Relaxed structures: I4/mcm Mo2B(211) on Fm-3m Au(100)

2 cells of Mo2B(211) on 8 of Au(100), with [11-3] along [010]; the film is strained by +1.6% and +0.4% in the plane and −0.5% along its normal. The learned potential PET-MAD placed the film on the substrate, for up to three pairs of terminations. DFT then relaxed up to 6 Å on each side of the interface, with the rest of the substrate held and the rest of the film rigid, and the same atoms of each slab alone.

The interface (48 Au, 24 B and 48 Mo atoms), relaxed in r2SCAN+rVV10:
120
Lattice="-5.8147 5.8147 0 -2.9074 -8.722 0 0 0 38.4" pbc="T T F"
Au -4.358 -4.367 7.273
Au -7.266 -1.46 7.273
Au -4.358 -1.46 7.273
Au -1.451 -1.46 7.273
Au -7.266 1.448 7.273
Au -4.358 1.448 7.273
Au -1.451 1.447 7.273
Au -4.358 4.355 7.273
Au -2.906 -5.822 9.31
Au -5.814 -2.915 9.31
Au -2.906 -2.915 9.31
Au -5.814 -0.007 9.31
Au -2.906 -0.007 9.31
Au -5.814 2.9 9.31
Au -2.906 2.9 9.31
Au -5.814 5.807 9.31
Au -4.354 -7.265 11.378
Au -7.262 -4.358 11.378
Au -4.354 -4.358 11.378
Au -7.262 -1.451 11.378
Au -4.354 -1.451 11.378
Au -1.447 -1.451 11.378
Au -7.262 1.457 11.378
Au -4.354 1.457 11.378
Au -5.815 -2.93 13.395
Au -2.908 -2.908 13.43
Au -5.811 0.01 13.422
Au -2.939 -0.048 13.413
Au -2.959 2.912 13.446
Au -2.934 -5.852 13.456
Au -5.792 2.943 13.459
Au -5.816 5.775 13.475
Au -1.455 -4.334 15.359
Au -7.147 -1.622 15.445
Au -1.616 1.355 15.359
Au -4.466 -4.277 15.468
Au -4.327 -1.43 15.506
Au -1.462 -1.547 15.619
Au -4.413 1.504 15.594
Au -4.355 4.343 15.739
Au -2.942 -5.934 17.067
Au -6.048 0.124 17.484
Au -0.348 0.127 17.579
Au -5.506 -2.855 17.681
Au -3.201 -0.181 17.684
Au -5.628 -5.999 17.762
Au -2.559 -3.25 17.803
Au -5.583 3.175 17.931
Mo -3.217 -5.667 19.649
B -4.416 2.131 19.573
B -5.946 -2.161 19.654
Mo -1.738 -1.314 19.704
Mo -6.209 -4.504 19.952
Mo -4.765 -0.222 19.961
Mo -6.752 1.552 20.007
Mo -8.159 -2.749 20.109
Mo -2.27 1.262 20.199
Mo -3.799 -3.059 20.289
B -6.965 -0.789 20.31
B -5.478 3.577 20.387
B -2.638 -4.556 21.64
B -1.185 -0.188 21.663
Mo -4.384 2.119 21.8
Mo -5.855 -2.221 21.874
Mo -1.41 -2.591 22.045
Mo -2.871 -6.929 22.077
Mo -4.891 -5.073 22.094
Mo -3.422 -0.722 22.118
Mo -6.262 0.343 22.475
B -2.237 1.272 22.549
Mo -4.811 4.697 22.494
B -3.692 -3.088 22.594
B -5.067 -1.22 23.82
B -3.616 3.12 23.794
Mo -2.554 -4.625 23.935
Mo -1.106 -0.261 23.942
Mo -5.428 -3.581 24.285
Mo -7.345 -1.637 24.329
Mo -3.965 0.792 24.277
Mo -5.896 2.727 24.313
Mo -4.41 -6.424 24.674
Mo -2.956 -2.063 24.674
B -6.292 0.415 24.854
B -4.839 4.776 24.854
B -3.193 -8.037 25.945
B -1.739 -3.676 25.945
Mo -5.075 -1.201 26.122
Mo -3.621 3.16 26.122
Mo -2.137 -5.965 26.468
Mo -4.074 -4.085 26.501
Mo -0.684 -1.604 26.468
Mo -2.62 0.276 26.501
Mo -6.926 -2.977 26.8
Mo -5.472 1.384 26.8
B -4.395 -6.459 26.96
B -2.941 -2.098 26.96
B -5.836 -4.485 28.209
B -4.382 -0.124 28.209
Mo -3.199 -7.964 28.362
Mo -1.745 -3.603 28.362
Mo -4.551 -2.531 28.68
Mo -6.65 -0.682 28.736
Mo -3.097 1.83 28.68
Mo -5.196 3.679 28.736
Mo -3.664 -5.35 28.897
Mo -2.21 -0.989 28.897
B -6.837 -3.089 29.081
B -5.383 1.272 29.081
Mo -5.726 -4.575 30.522
Mo -4.273 -0.214 30.522
B -2.597 -6.751 30.629
B -1.143 -2.39 30.629
Mo -7.127 0.978 30.704
Mo -5.673 5.339 30.704
Mo -3.339 -2.998 30.851
Mo -6.259 -1.905 30.938
Mo -1.886 1.363 30.851
Mo -4.806 2.456 30.938
B -3.59 -5.331 31.133
B -2.137 -0.97 31.133

The strained slab of I4/mcm Mo2B(211) alone (24 B and 48 Mo atoms), relaxed in r2SCAN+rVV10:
72
Lattice="-5.8147 5.8147 0 -2.9074 -8.722 0 0 0 25.6" pbc="T T F"
B -5.901 -2.31 7.011
B -4.447 2.051 7.011
Mo -3.267 -5.712 7.209
Mo -1.813 -1.351 7.209
Mo -6.184 -4.649 7.355
Mo -4.731 -0.288 7.355
Mo -8.176 -2.845 7.477
B -6.933 -0.912 7.488
Mo -6.722 1.516 7.477
B -5.479 3.448 7.488
Mo -3.795 -3.103 7.645
Mo -2.341 1.259 7.645
B -2.653 -4.599 9.075
B -1.199 -0.238 9.075
Mo -5.896 -2.278 9.254
Mo -4.442 2.083 9.254
Mo -2.886 -6.981 9.432
Mo -1.432 -2.62 9.432
Mo -4.936 -5.106 9.511
Mo -3.482 -0.745 9.511
Mo -6.31 0.285 9.862
Mo -4.856 4.645 9.862
B -3.729 -3.116 9.975
B -2.276 1.245 9.975
B -5.106 -1.28 11.207
B -3.652 3.082 11.207
Mo -2.605 -4.664 11.353
Mo -1.151 -0.303 11.353
Mo -5.467 -3.624 11.687
Mo -7.383 -1.683 11.726
Mo -4.013 0.737 11.687
Mo -5.929 2.678 11.726
Mo -4.45 -6.466 12.078
Mo -2.996 -2.105 12.078
B -6.332 0.374 12.257
B -4.879 4.735 12.257
B -3.233 -8.079 13.349
B -1.779 -3.718 13.349
Mo -5.115 -1.242 13.525
Mo -3.661 3.119 13.525
Mo -2.177 -6.007 13.872
Mo -4.114 -4.126 13.905
Mo -0.724 -1.646 13.872
Mo -2.66 0.234 13.905
Mo -6.966 -3.019 14.203
Mo -5.513 1.342 14.203
B -4.435 -6.501 14.363
B -2.981 -2.14 14.363
B -5.876 -4.527 15.613
B -4.422 -0.166 15.613
Mo -3.239 -8.005 15.766
Mo -1.785 -3.644 15.766
Mo -4.591 -2.572 16.083
Mo -6.69 -0.724 16.139
Mo -3.137 1.789 16.083
Mo -5.236 3.637 16.139
Mo -3.704 -5.391 16.3
Mo -2.25 -1.03 16.3
B -6.877 -3.13 16.485
B -5.423 1.231 16.485
Mo -5.766 -4.616 17.925
Mo -4.313 -0.255 17.925
B -2.637 -6.792 18.032
B -1.183 -2.431 18.032
Mo -7.167 0.937 18.108
Mo -5.713 5.298 18.108
Mo -3.379 -3.04 18.254
Mo -6.299 -1.947 18.341
Mo -1.926 1.321 18.254
Mo -4.846 2.414 18.341
B -3.63 -5.372 18.536
B -2.177 -1.011 18.536
